Relaxed point defects in Cu2CdGeS4 (Pmn21)

Each is one defect in a periodic cell, named by the atoms that it adds and removes. Nearby atoms may have rearranged, and its site needn't be the most stable one. Unless it was free, the lattice is the bulk crystal's, which may come from another functional.

In in place of one Cd atom (Cd7Cu16Ge8InS32, charge +1), relaxed in r2SCAN:
64
Lattice="7.6973 6.535 -6.2931 7.6973 -6.535 -6.2931 -7.6973 6.535 -6.2931" pbc="T T T"
S 7.699 4.606 -16.708
S 5.659 7.555 -16.625
Cu 5.772 5.386 -15.766
S 3.846 1.92 -13.549
S 11.553 1.917 -13.55
S 1.777 5.53 -13.479
S 5.929 5.524 -13.49
S 3.855 8.459 -13.541
S 7.7 2.266 -13.23
Cu 1.912 1.135 -12.613
Cu 5.779 1.142 -12.612
Cu 9.62 1.143 -12.612
Cu 13.49 1.13 -12.619
Cd 3.86 4.29 -12.649
Ge 7.701 4.432 -12.645
Cu 1.915 7.676 -12.61
Cu 5.79 7.665 -12.617
S 7.698 -1.935 -10.407
S 0.001 4.583 -10.391
S 7.698 4.602 -10.402
S 2.043 1.018 -10.329
S 5.596 0.995 -10.341
S 9.803 0.994 -10.342
S -2.067 7.54 -10.337
S 2.069 7.539 -10.338
S 5.624 7.54 -10.348
S 3.846 -2.269 -10.083
S 11.55 -2.268 -10.083
S 3.844 4.277 -10.093
Cu 1.926 -1.146 -9.467
Cu 5.767 -1.144 -9.463
Cu 9.627 -1.143 -9.461
Ge 3.864 2.126 -9.478
Ge 11.535 2.126 -9.479
In 0.002 2.248 -9.505
Cd 7.7 2.227 -9.507
Cu -1.934 5.402 -9.463
Cu 1.929 5.402 -9.462
Cu 5.767 5.399 -9.472
Ge 3.849 8.628 -9.501
Cd 0.002 8.781 -9.484
S 1.774 -1.008 -7.193
S 5.923 -1.004 -7.186
S 3.847 1.925 -7.247
S -5.92 5.53 -7.193
S -1.781 5.535 -7.192
S 1.784 5.536 -7.192
S 5.925 5.528 -7.195
S 0.001 2.273 -6.987
S 7.7 2.265 -6.956
S 7.699 -4.276 -6.949
Cd 3.842 -2.247 -6.356
Ge 7.698 -2.109 -6.395
Ge 7.7 4.43 -6.365
Ge 0.002 4.479 -6.357
Cu 1.911 1.134 -6.323
Cu 5.785 1.14 -6.315
Cd -3.856 4.297 -6.336
Cd 3.86 4.299 -6.336
S 2.077 1.005 -4.054
S 3.854 -2.258 -3.801
Cu 1.929 -1.135 -3.175
Ge 3.852 2.094 -3.207
Cd 0.002 2.222 -3.206

In in place of one Cd atom (Cd7Cu16Ge8InS32, charge -1), relaxed in r2SCAN:
64
Lattice="7.6973 6.535 -6.2931 7.6973 -6.535 -6.2931 -7.6973 6.535 -6.2931" pbc="T T T"
S 7.703 4.561 -16.665
S 5.442 7.346 -16.692
Cu 5.773 5.306 -15.718
S 3.852 8.457 -13.561
S 3.849 1.912 -13.531
S 11.548 1.913 -13.534
S 5.92 5.51 -13.462
S 1.811 5.55 -13.531
S 7.697 2.254 -13.256
Cu 1.906 1.134 -12.612
Cu 5.792 1.113 -12.623
Cu 9.604 1.117 -12.623
Cu 13.493 1.126 -12.62
Cd 3.832 4.279 -12.631
Ge 7.697 4.412 -12.636
Cu 1.943 7.667 -12.602
Cu 5.755 7.655 -12.593
S 0.004 5.174 -10.53
S 7.697 -1.922 -10.363
S 2.217 0.854 -10.38
S 7.7 4.617 -10.393
S 5.694 1.008 -10.344
S 9.683 1.011 -10.343
S -2.129 7.533 -10.323
S 2.129 7.534 -10.325
S 5.648 7.52 -10.306
S 3.857 -2.289 -10.089
S 11.533 -2.297 -10.086
S 3.854 4.206 -10.086
In -0.034 2.417 -9.605
Cu 5.752 -1.14 -9.493
Cu 9.641 -1.138 -9.495
Ge 3.872 2.016 -9.519
Ge 11.514 2.006 -9.525
Cu 5.746 5.37 -9.467
Ge 3.881 8.624 -9.484
Cd 0 8.693 -9.521
Cu 1.932 -1.202 -9.428
Cd 7.687 2.267 -9.439
Cu -1.99 5.337 -9.447
Cu 1.993 5.339 -9.444
S 3.851 1.929 -7.263
S 1.779 -1.03 -7.168
S 5.89 -0.984 -7.236
S -5.933 5.519 -7.187
S -1.761 5.493 -7.181
S 1.763 5.495 -7.178
S 5.938 5.514 -7.197
S 7.695 -4.201 -6.86
S 7.7 2.254 -6.901
S 0.009 2.22 -6.756
Ge 7.7 -1.981 -6.352
Cd 3.868 -2.256 -6.338
Cu 1.955 1.112 -6.298
Cu 5.759 1.133 -6.307
Cd -3.853 4.288 -6.343
Cd 3.856 4.295 -6.337
Ge 0.002 4.377 -6.306
Ge 7.7 4.421 -6.327
S 2.047 0.974 -4.01
S 3.847 -2.336 -3.794
Cu 1.958 -1.174 -3.163
Ge 3.811 2.083 -3.189
Cd 0.001 2.246 -3.151

In in place of one Cd atom (Cd7Cu16Ge8InS32, atomic moments summing to 0.7 μB), relaxed in r2SCAN:
64
Lattice="7.6973 6.535 -6.2931 7.6973 -6.535 -6.2931 -7.6973 6.535 -6.2931" pbc="T T T"
S 7.699 4.613 -16.688
S 5.524 7.499 -16.662
Cu 5.764 5.389 -15.765
S 3.856 1.924 -13.552
S 11.543 1.924 -13.55
S 1.783 5.533 -13.488
S 5.925 5.533 -13.491
S 3.847 8.463 -13.549
S 7.699 2.274 -13.242
Ge 7.699 4.44 -12.65
Cu 1.921 1.136 -12.63
Cu 5.787 1.137 -12.614
Cu 9.61 1.139 -12.615
Cu 13.478 1.135 -12.628
Cd 3.855 4.29 -12.638
Cu 1.919 7.674 -12.609
Cu 5.785 7.673 -12.616
S 7.699 -1.926 -10.379
S 2.177 0.965 -10.37
S 7.699 4.631 -10.407
S 0.002 4.701 -10.41
S 5.68 1 -10.339
S 9.718 1.001 -10.34
S -2.077 7.539 -10.338
S 2.081 7.538 -10.338
S 5.631 7.533 -10.34
S 3.846 -2.266 -10.086
S 11.55 -2.266 -10.086
S 3.848 4.256 -10.084
In 0.002 2.215 -9.571
Cu 1.936 -1.144 -9.47
Cu 5.76 -1.144 -9.467
Cu 9.636 -1.142 -9.466
Ge 3.91 2.082 -9.502
Ge 11.489 2.082 -9.502
Cd 7.699 2.272 -9.477
Cu -1.951 5.396 -9.458
Cu 1.953 5.397 -9.455
Cu 5.758 5.391 -9.472
Ge 3.856 8.63 -9.503
Cd 0.002 8.766 -9.501
S 3.854 1.928 -7.256
S 1.776 -1.001 -7.196
S 5.917 -1.003 -7.195
S -5.927 5.529 -7.198
S -1.771 5.527 -7.187
S 1.774 5.528 -7.185
S 5.931 5.529 -7.199
S 7.699 -4.256 -6.924
S 0.001 2.286 -6.93
S 7.699 2.272 -6.931
Ge 7.699 -2.077 -6.362
Cd 3.845 -2.245 -6.345
Cu 1.915 1.14 -6.323
Cu 5.781 1.137 -6.315
Cd -3.854 4.299 -6.34
Cd 3.857 4.299 -6.339
Ge 0.002 4.447 -6.329
Ge 7.699 4.437 -6.349
S 2.069 0.998 -4.047
S 3.851 -2.28 -3.791
Cu 1.942 -1.143 -3.177
Ge 3.844 2.095 -3.211
Cd 0.002 2.23 -3.193
